Relaxed crystal structures

AgP15 (P-1), relaxed in r2SCAN+rVV10:
{"group": "P-1", "cell": {"a": 6.986, "b": 8.995, "c": 11.19, "alpha": 100.17, "beta": 99.13, "gamma": 106.04}, "sites": [["Ag", "2i", 0.1678, 0.2753, 0.5006], ["P", "2i", 0.0398, 0.8372, 0.3475], ["P", "2i", 0.0568, 0.4526, 0.2275], ["P", "2i", 0.1099, 0.2362, 0.8538], ["P", "2i", 0.1206, 0.6518, 0.6434], ["P", "2i", 0.1682, 0.8271, 0.0722], ["P", "2i", 0.1813, 0.4949, 0.9027], ["P", "2i", 0.1966, 0.0772, 0.1479], ["P", "2i", 0.2447, 0.6856, 0.3464], ["P", "2i", 0.2684, 0.0797, 0.3506], ["P", "2i", 0.2797, 0.8825, 0.7758], ["P", "2i", 0.3668, 0.5487, 0.6286], ["P", "2i", 0.4112, 0.7758, 0.2101], ["P", "2i", 0.4591, 0.5674, 0.8263], ["P", "2i", 0.449, 0.9979, 0.651], ["P", "2i", 0.4857, 0.177, 0.095]]}
